Relaxed surfaces of Pr2NiO4 (P42/ncm)

Miller indices refer to the conventional cell with roughly a = 5.5 Å, c = 12.2 Å. A slab's termination, or an adsorbate's site, needn't be the most stable one. Unless it was free, the lattice is the bulk crystal's, which may come from another functional.

A (100) slab (8 Ni, 32 O and 16 Pr atoms), relaxed in r2SCAN+U with the first 24 atoms held:
56
Lattice="5.5177 0 0 0 12.3122 0 0 0 26.5954" pbc="T T F"
O 5.283 3.969 11.683
O 2.994 10.125 11.683
Pr 2.828 4.48 11.849
Pr 5.449 10.636 11.849
Ni 2.759 0 11.918
Ni 0 6.156 11.918
Pr 0.069 1.676 11.987
Pr 2.69 7.832 11.987
O 2.524 2.187 12.153
O 0.235 8.343 12.153
O 4.138 0 13.298
O 1.379 5.886 13.298
O 4.138 6.156 13.298
O 1.379 12.042 13.298
O 0.235 2.187 14.442
O 2.524 8.343 14.442
Pr 2.69 1.676 14.608
Pr 0.069 7.832 14.608
Ni 0 0 14.677
Pr 5.449 4.48 14.746
Ni 2.759 6.156 14.677
Pr 2.828 10.636 14.746
O 2.994 3.969 14.912
O 5.283 10.125 14.912
O 0.82 6.127 8.04
O 1.939 12.284 8.04
Ni 0.194 0.033 9.095
Ni 2.565 6.19 9.095
Pr 2.634 1.727 9.295
O 0.276 2.124 9.34
Pr 5.43 4.426 9.304
Pr 0.125 7.883 9.295
O 2.483 8.28 9.339
Pr 2.847 10.583 9.304
O 2.961 4.094 9.352
O 5.316 10.25 9.352
O 4.108 0.195 10.402
O 4.169 6.351 10.403
O 1.449 6.1 10.666
O 1.31 12.256 10.666
O 4.079 0.267 15.935
O 4.197 6.424 15.935
O 1.399 6.062 16.197
O 1.36 12.218 16.197
O 5.242 4.039 17.148
O 3.035 10.195 17.148
Pr 0.077 1.698 17.313
Pr 2.849 4.387 17.304
Pr 2.682 7.854 17.313
Pr 5.428 10.543 17.304
O 2.474 2.077 17.424
O 0.285 8.233 17.425
Ni 2.961 0.065 17.506
Ni 5.315 6.221 17.506
O 4.694 0.042 18.557
O 3.582 6.198 18.557

A (100) slab (8 Ni, 32 O and 16 Pr atoms), relaxed in r2SCAN+U with the first 24 atoms held:
56
Lattice="5.5177 0 0 0 12.3122 0 0 0 26.5954" pbc="T T F"
O 5.283 3.969 11.683
O 2.994 10.125 11.683
Pr 2.828 4.48 11.849
Pr 5.449 10.636 11.849
Ni 2.759 0 11.918
Ni 0 6.156 11.918
Pr 0.069 1.676 11.987
Pr 2.69 7.832 11.987
O 2.524 2.187 12.153
O 0.235 8.343 12.153
O 4.138 0 13.298
O 1.379 5.886 13.298
O 4.138 6.156 13.298
O 1.379 12.042 13.298
O 0.235 2.187 14.442
O 2.524 8.343 14.442
Pr 2.69 1.676 14.608
Pr 0.069 7.832 14.608
Ni 0 0 14.677
Pr 5.449 4.48 14.746
Ni 2.759 6.156 14.677
Pr 2.828 10.636 14.746
O 2.994 3.969 14.912
O 5.283 10.125 14.912
O 4.69 6.226 8.038
O 1.932 12.257 8.04
Ni 0.186 0.031 9.092
Ni 2.949 6.225 9.092
O 2.473 8.249 9.211
Pr 2.636 1.705 9.296
O 0.261 2.107 9.297
Pr 5.417 4.416 9.308
Pr 0.071 7.874 9.287
Pr 2.834 10.554 9.293
O 2.993 4.066 9.417
O 5.29 10.229 9.38
O 4.106 0.193 10.404
O 1.354 6.074 10.406
O 4.077 6.41 10.66
O 1.306 12.264 10.664
O 4.077 0.253 15.935
O 1.306 6.107 15.931
O 4.106 6.349 16.192
O 1.354 12.23 16.19
O 5.29 4.073 17.215
O 2.993 10.222 17.178
Pr 0.071 1.718 17.309
Pr 2.834 4.398 17.303
Pr 2.636 7.861 17.299
O 0.261 8.263 17.299
Pr 5.417 10.572 17.287
O 2.473 2.093 17.384
Ni 2.949 0.069 17.503
Ni 0.186 6.187 17.503
O 4.69 0.07 18.557
O 1.932 6.101 18.556

A (100) slab (8 Ni, 32 O and 16 Pr atoms), relaxed in r2SCAN+U with the first 28 atoms held:
56
Lattice="5.5177 0 0 0 12.3122 0 0 0 25.4508" pbc="T T F"
O 1.379 0 10.539
O 4.138 0.27 10.539
O 1.379 6.156 10.539
O 4.138 6.426 10.539
O 5.283 3.969 11.683
O 2.994 10.125 11.683
Pr 2.828 4.48 11.849
Pr 5.449 10.636 11.849
Ni 2.759 0 11.918
Ni 0 6.156 11.918
Pr 0.069 1.676 11.987
Pr 2.69 7.832 11.987
O 2.524 2.187 12.153
O 0.235 8.343 12.153
O 4.138 0 13.298
O 1.379 5.886 13.298
O 4.138 6.156 13.298
O 1.379 12.042 13.298
O 0.235 2.187 14.442
O 2.524 8.343 14.442
Pr 2.69 1.676 14.608
Pr 0.069 7.832 14.608
Ni 0 0 14.677
Pr 5.449 4.48 14.746
Ni 2.759 6.156 14.677
Pr 2.828 10.636 14.746
O 2.994 3.969 14.912
O 5.283 10.125 14.912
O 4.079 0.027 8.03
O 1.329 6.075 8.03
O 4.198 6.182 8.031
O 1.429 12.231 8.03
Pr 2.696 1.65 9.068
Pr 0.063 7.806 9.067
Ni 0 0.066 9.164
Pr 5.461 4.472 9.186
Ni 2.758 6.222 9.164
Pr 2.815 10.628 9.186
O 0.218 2.106 9.335
O 2.541 8.263 9.335
O 2.931 4.054 9.516
O 5.345 10.212 9.515
O 4.158 0.232 16.107
O 1.397 6.056 16.116
O 4.119 6.388 16.107
O 1.363 12.212 16.116
Pr 0.09 1.743 17.222
O 5.245 4.028 17.204
Pr 2.84 4.399 17.219
Pr 2.669 7.9 17.222
O 3.032 10.185 17.204
Pr 5.437 10.555 17.219
O 2.444 2.143 17.308
O 0.315 8.299 17.307
Ni 2.761 0.066 17.519
Ni 5.516 6.222 17.519

A (112) slab (16 Ni, 64 O and 32 Pr atoms), relaxed in r2SCAN+U with the first 46 atoms held:
112
Lattice="7.8032 0 0 0 14.5767 0 0 0 29.1352" pbc="T T F"
O 0 11.486 12.03
Pr 3.902 4.754 12.105
Pr 1.853 1.394 12.169
Pr 5.95 1.394 12.169
O 2.283 9.114 12.443
O 5.52 9.114 12.443
O 1.951 6.222 12.92
O 5.852 6.222 12.92
Ni 0 13.511 12.92
O 1.951 13.511 12.92
Ni 3.902 13.511 12.92
O 5.852 13.511 12.92
O 2.283 3.331 13.397
O 5.52 3.331 13.397
Pr 3.902 7.69 13.735
Pr 1.853 11.051 13.67
Pr 5.95 11.051 13.67
O 0 0.959 13.81
Pr 0 7.586 13.899
O 3.902 0.603 14.371
O 0 4.95 14.423
O 3.902 12.238 14.423
Ni 1.951 5.178 14.568
Ni 5.852 5.178 14.568
O 3.902 5.406 14.712
O 0 12.694 14.712
O 0 9.753 14.764
Pr 3.902 2.77 15.236
O 3.902 9.397 15.325
Pr 0 2.666 15.4
Pr 2.048 13.882 15.465
Pr 5.755 13.882 15.465
O 1.619 7.025 15.738
O 6.184 7.025 15.738
O 1.951 4.134 16.215
O 5.852 4.134 16.215
Ni 0 11.422 16.215
O 1.951 11.422 16.215
Ni 3.902 11.422 16.215
O 5.852 11.422 16.215
O 1.619 1.242 16.692
O 6.184 1.242 16.692
Pr 0 5.601 17.03
Pr 2.048 8.962 16.966
Pr 5.755 8.962 16.966
O 3.902 13.447 17.106
O 3.902 4.584 8.015
O 0 9.068 7.983
O 3.902 9.112 8.021
O 0 4.442 8.103
Ni 1.936 9.476 8.122
Ni 5.868 9.476 8.122
Pr 3.902 6.797 8.841
Pr 2.028 3.537 8.934
Pr 5.776 3.537 8.934
Pr 0 6.667 8.92
O 3.902 13.629 9.089
O 1.941 7.978 9.407
O 5.863 7.979 9.407
O 1.902 1.194 9.555
O 5.901 1.194 9.555
O 1.895 10.834 9.589
O 5.909 10.834 9.589
Ni 3.902 0.949 9.65
Ni 0 1.145 9.724
O 1.772 5.351 10.305
O 6.032 5.351 10.305
Pr 2.131 13.012 10.36
Pr 5.673 13.012 10.36
Pr 0 9.729 10.49
Pr 3.902 9.74 10.539
O 3.902 2.979 10.555
O 0 2.695 11.024
O 0 14.277 10.994
O 3.902 7.099 11.184
Ni 1.961 7.267 11.279
Ni 5.842 7.267 11.279
O 0 7.406 11.369
O 3.902 0.306 11.49
O 3.901 11.854 11.582
Pr 0 4.829 12.003
Pr 3.902 5.548 17.099
O 0 13.085 17.492
O 0 10.033 17.628
O 3.901 2.952 17.81
Ni 1.941 3.069 17.907
Ni 5.862 3.069 17.906
O 0 3.257 17.96
O 3.902 7.665 18.129
O 3.902 10.638 18.114
Pr 0 0.543 18.604
O 7.802 7.393 18.573
Pr 3.902 0.556 18.684
Pr 1.782 11.931 18.744
Pr 6.022 11.93 18.744
O 2.109 5.058 18.799
O 5.693 5.057 18.799
Ni 3.902 9.234 19.415
O 1.998 14.075 19.389
O 5.806 14.075 19.389
Ni 0 9.449 19.484
O 2 9.187 19.584
O 5.803 9.189 19.585
O 1.958 2.46 19.956
O 5.843 2.46 19.956
O 0.001 11.326 20.03
Pr 7.802 3.693 20.238
Pr 3.901 3.819 20.152
Pr 1.872 6.884 20.175
Pr 5.929 6.885 20.174
O 3.901 5.981 21.005
O 7.802 5.836 21.11

A (111) slab (12 Ni, 48 O and 24 Pr atoms), relaxed in r2SCAN+U with the first 36 atoms held:
84
Lattice="7.8032 0 0 3.9016 12.9156 0 0 0 26.4555" pbc="T T F"
O 3.902 1.326 11.237
O 3.902 9.711 11.499
O 1.951 3.511 11.581
Ni 3.902 3.511 11.581
O 5.852 3.511 11.581
Ni 7.803 3.511 11.581
Ni 5.852 9.969 11.581
Ni 9.754 9.969 11.581
O 7.803 10.227 11.663
O 3.902 5.696 11.925
O 5.52 12.054 12.242
O 10.086 12.054 12.242
O 7.803 5.496 12.558
Pr 7.803 7.812 12.841
Pr 2.048 1.324 12.934
Pr 5.755 1.324 12.934
Pr 3.902 7.753 13.027
O 7.803 2.664 13.359
O 5.852 9.38 13.441
O 9.754 9.38 13.441
O 3.902 3.179 13.522
Pr 1.853 4.52 13.947
Pr 5.95 4.52 13.947
Pr 3.902 11.007 13.854
Pr 7.803 10.948 14.04
O 3.902 0.348 14.323
O 2.283 6.706 14.64
O 5.52 6.706 14.64
O 7.803 0.148 14.956
O 7.803 8.533 15.219
O 1.951 2.333 15.3
Ni 3.902 2.333 15.3
O 5.852 2.333 15.3
Ni 7.803 2.333 15.3
Ni 5.852 8.79 15.3
Ni 9.754 8.79 15.3
O 1.949 4.475 7.922
O 5.855 4.475 7.922
Ni 3.902 4.85 7.944
Ni 7.803 4.934 7.923
O 3.902 10.963 7.911
O 7.804 10.964 7.919
Ni 5.855 11.373 7.943
Ni 9.752 11.373 7.943
O 7.804 6.643 8.883
O 1.984 0.158 8.987
O 5.82 0.158 8.986
O 3.902 6.597 8.957
Pr 3.902 8.943 9.297
Pr 1.89 2.453 9.368
Pr 5.914 2.453 9.368
Pr 7.804 8.87 9.392
O 3.902 3.715 9.576
O 7.804 3.995 9.649
O 5.846 10.29 9.596
O 9.761 10.29 9.596
Pr 1.984 5.721 10.187
Pr 5.819 5.721 10.187
Pr 7.803 12.157 10.152
Pr 3.902 12.19 10.255
O 7.803 1.538 10.777
O 6.123 7.897 11.017
O 9.483 7.897 11.017
O 3.902 8.964 15.317
O 7.803 4.48 15.646
O 6.039 10.888 15.771
O 9.568 10.888 15.771
O 3.901 4.347 15.958
Pr 3.901 6.552 16.605
Pr 1.889 0.109 16.712
Pr 5.916 0.11 16.712
Pr 7.803 6.577 16.753
O 3.902 2.018 17.449
O 7.803 2.122 17.426
Pr 1.996 3.46 17.403
Pr 5.808 3.46 17.403
O 5.86 8.546 17.428
O 9.746 8.546 17.429
Pr 3.902 9.867 17.441
Pr 7.803 9.957 17.365
O 1.914 5.65 17.71
O 5.889 5.65 17.711
O 7.803 12.125 17.731
O 3.902 12.068 17.779

A (113) slab (16 Ni, 64 O and 32 Pr atoms), relaxed in r2SCAN+U:
112
Lattice="7.8032 0 0 3.9016 16.988 0 0 0 26.8709" pbc="T T F"
O 5.75 14.279 7.779
O 4.029 2.42 8.236
O 9.752 16.371 8.264
O 7.785 7.944 8.365
O 3.848 8.23 8.398
O 5.621 16.931 8.36
Pr 7.53 15.56 8.563
Pr 3.996 15.409 8.832
Pr 5.737 6.993 9.018
Ni 3.973 4.188 9.085
O 1.943 4.494 9.131
Pr 2.01 6.92 9.081
O 5.897 4.68 9.158
Ni 5.859 13.041 9.18
Ni 7.804 4.459 9.319
O 3.808 12.829 9.314
O 7.867 13.293 9.302
Pr 5.694 1.426 9.397
Pr 2.129 1.815 9.436
Pr 3.892 10.309 9.493
Ni 9.711 13.04 9.471
Pr 7.781 9.901 9.611
O 7.695 2.741 10.147
O 9.639 11.224 10.17
O 5.937 11.289 10.175
O 3.877 0.138 10.455
O 3.848 6.11 10.608
O 6.056 8.485 10.737
O 9.492 8.486 10.735
O 3.939 3.268 10.778
O 7.889 5.742 10.879
O 11.632 16.759 10.852
O 5.805 14.182 10.994
O 9.742 14.082 11.168
Pr 5.905 4.249 11.738
Pr 7.718 12.874 11.732
Pr 1.986 4.292 11.803
O 3.889 10.137 11.827
Pr 3.909 12.859 11.847
Ni 7.796 1.691 11.903
Ni 3.896 1.706 11.987
O 5.852 1.715 12.017
O 1.937 1.767 11.953
Ni 5.842 10.231 11.963
Ni 9.739 10.218 11.97
O 7.792 10.375 12.087
Pr 7.79 7.605 12.346
Pr 9.814 16.127 12.334
Pr 5.744 16.168 12.297
Pr 3.917 7.616 12.361
O 7.839 3.554 13.23
O 3.86 0.272 13.325
O 5.65 6.041 13.347
O 3.935 14.621 13.346
O 2.159 6.002 13.449
O 5.839 8.939 13.44
O 9.767 8.907 13.431
O 5.644 11.844 13.422
O 7.845 0.586 13.546
O 3.868 3.226 13.525
O 9.957 11.806 13.524
O 7.768 14.293 13.641
Pr 5.792 1.719 14.536
Pr 3.886 10.23 14.51
Pr 7.816 10.242 14.524
Pr 2.059 1.678 14.574
O 7.814 7.472 14.784
Ni 1.961 7.615 14.908
Ni 5.867 7.628 14.901
Ni 3.907 16.141 14.883
O 5.867 16.08 14.918
O 9.754 16.131 14.854
Pr 3.894 4.988 15.024
O 3.915 7.709 15.044
Ni 7.81 16.156 14.968
Pr 7.888 4.973 15.139
Pr 5.817 13.554 15.068
Pr 9.701 13.598 15.133
O 5.864 3.765 15.703
O 1.998 3.665 15.877
O 3.975 1.088 16.019
O 7.717 12.105 15.992
O 6.115 9.361 16.135
O 9.55 9.362 16.133
O 3.864 14.578 16.093
O 3.955 11.736 16.263
O 7.828 0.72 16.415
O 1.867 6.558 16.696
O 5.967 6.622 16.701
O 7.911 15.106 16.724
Pr 7.825 7.946 17.26
Ni 5.896 4.807 17.4
Pr 3.911 7.538 17.378
Pr 5.674 16.031 17.435
Pr 9.912 16.421 17.474
O 7.739 4.554 17.569
O 3.995 5.017 17.557
Ni 7.803 13.388 17.552
Ni 1.944 4.805 17.69
O 9.71 13.167 17.713
O 5.861 13.353 17.74
Pr 5.793 10.926 17.79
Ni 3.83 13.658 17.786
Pr 9.869 10.853 17.853
Pr 3.807 2.437 18.039
Pr 8.077 2.287 18.308
O 2.182 0.916 18.511
O 3.955 9.616 18.473
O 7.821 9.902 18.506
O 5.854 1.476 18.607
O 3.775 15.427 18.635
O 2.054 3.568 19.092
